Relaxed structures: Ta8Ru3Zn

Hydrostatic pressure was applied to Ta8Ru3Zn. The atoms and the lattice relaxed at each pressure.

Ta8Ru3Zn (P4/mmm), relaxed in r2SCAN:
{"group": "P4/mmm", "cell": {"a": 3.21, "c": 19.207}, "sites": [["Ru", "1a", 0, 0, 0], ["Ru", "2h", 0.5, 0.5, 0.2516], ["Ta", "2g", 0, 0, 0.1703], ["Ta", "2g", 0, 0, 0.3346], ["Ta", "2h", 0.5, 0.5, 0.0822], ["Ta", "2h", 0.5, 0.5, 0.4214], ["Zn", "1b", 0, 0, 0.5]]}

Ta8Ru3Zn (P4/mmm), at 4 GPa, relaxed in r2SCAN:
{"group": "P4/mmm", "cell": {"a": 3.195, "c": 19.07}, "sites": [["Ru", "1a", 0, 0, 0], ["Ru", "2h", 0.5, 0.5, 0.2518], ["Ta", "2g", 0, 0, 0.1704], ["Ta", "2g", 0, 0, 0.3349], ["Ta", "2h", 0.5, 0.5, 0.0823], ["Ta", "2h", 0.5, 0.5, 0.4218], ["Zn", "1b", 0, 0, 0.5]]}

Ta8Ru3Zn (P4/mmm), at 4 GPa, relaxed in PBEsol:
{"group": "P4/mmm", "cell": {"a": 3.187, "c": 18.855}, "sites": [["Ru", "1a", 0, 0, 0], ["Ru", "2h", 0.5, 0.5, 0.2519], ["Ta", "2g", 0, 0, 0.1705], ["Ta", "2g", 0, 0, 0.3352], ["Ta", "2h", 0.5, 0.5, 0.0822], ["Ta", "2h", 0.5, 0.5, 0.4221], ["Zn", "1b", 0, 0, 0.5]]}

Ta8Ru3Zn (P4/mmm), at 4 GPa, relaxed in HSE06:
{"group": "P4/mmm", "cell": {"a": 3.18, "c": 19.233}, "sites": [["Ru", "1a", 0, 0, 0], ["Ru", "2h", 0.5, 0.5, 0.2514], ["Ta", "2g", 0, 0, 0.1699], ["Ta", "2g", 0, 0, 0.3342], ["Ta", "2h", 0.5, 0.5, 0.0824], ["Ta", "2h", 0.5, 0.5, 0.4207], ["Zn", "1b", 0, 0, 0.5]]}

Ta8Ru3Zn (P4/mmm), at 8 GPa, relaxed in r2SCAN:
{"group": "P4/mmm", "cell": {"a": 3.18, "c": 18.941}, "sites": [["Ru", "1a", 0, 0, 0], ["Ru", "2h", 0.5, 0.5, 0.252], ["Ta", "2g", 0, 0, 0.1704], ["Ta", "2g", 0, 0, 0.3352], ["Ta", "2h", 0.5, 0.5, 0.0824], ["Ta", "2h", 0.5, 0.5, 0.4221], ["Zn", "1b", 0, 0, 0.5]]}

Ta8Ru3Zn (P4/mmm), at 8 GPa, relaxed in PBEsol:
{"group": "P4/mmm", "cell": {"a": 3.172, "c": 18.74}, "sites": [["Ru", "1a", 0, 0, 0], ["Ru", "2h", 0.5, 0.5, 0.252], ["Ta", "2g", 0, 0, 0.1706], ["Ta", "2g", 0, 0, 0.3355], ["Ta", "2h", 0.5, 0.5, 0.0823], ["Ta", "2h", 0.5, 0.5, 0.4224], ["Zn", "1b", 0, 0, 0.5]]}

Ta8Ru3Zn (P4/mmm), at 8 GPa, relaxed in HSE06:
{"group": "P4/mmm", "cell": {"a": 3.166, "c": 19.107}, "sites": [["Ru", "1a", 0, 0, 0], ["Ru", "2h", 0.5, 0.5, 0.2517], ["Ta", "2g", 0, 0, 0.1701], ["Ta", "2g", 0, 0, 0.3345], ["Ta", "2h", 0.5, 0.5, 0.0825], ["Ta", "2h", 0.5, 0.5, 0.4212], ["Zn", "1b", 0, 0, 0.5]]}

Ta8Ru3Zn (P4/mmm), at 12 GPa, relaxed in r2SCAN:
{"group": "P4/mmm", "cell": {"a": 3.167, "c": 18.823}, "sites": [["Ru", "1a", 0, 0, 0], ["Ru", "2h", 0.5, 0.5, 0.2522], ["Ta", "2g", 0, 0, 0.1705], ["Ta", "2g", 0, 0, 0.3355], ["Ta", "2h", 0.5, 0.5, 0.0824], ["Ta", "2h", 0.5, 0.5, 0.4224], ["Zn", "1b", 0, 0, 0.5]]}

Ta8Ru3Zn (P4/mmm), at 12 GPa, relaxed in PBEsol:
{"group": "P4/mmm", "cell": {"a": 3.158, "c": 18.634}, "sites": [["Ru", "1a", 0, 0, 0], ["Ru", "2h", 0.5, 0.5, 0.2522], ["Ta", "2g", 0, 0, 0.1707], ["Ta", "2g", 0, 0, 0.3357], ["Ta", "2h", 0.5, 0.5, 0.0824], ["Ta", "2h", 0.5, 0.5, 0.4227], ["Zn", "1b", 0, 0, 0.5]]}

Ta8Ru3Zn (P4/mmm), at 12 GPa, relaxed in HSE06:
{"group": "P4/mmm", "cell": {"a": 3.152, "c": 18.993}, "sites": [["Ru", "1a", 0, 0, 0], ["Ru", "2h", 0.5, 0.5, 0.2519], ["Ta", "2g", 0, 0, 0.1702], ["Ta", "2g", 0, 0, 0.3347], ["Ta", "2h", 0.5, 0.5, 0.0825], ["Ta", "2h", 0.5, 0.5, 0.4216], ["Zn", "1b", 0, 0, 0.5]]}
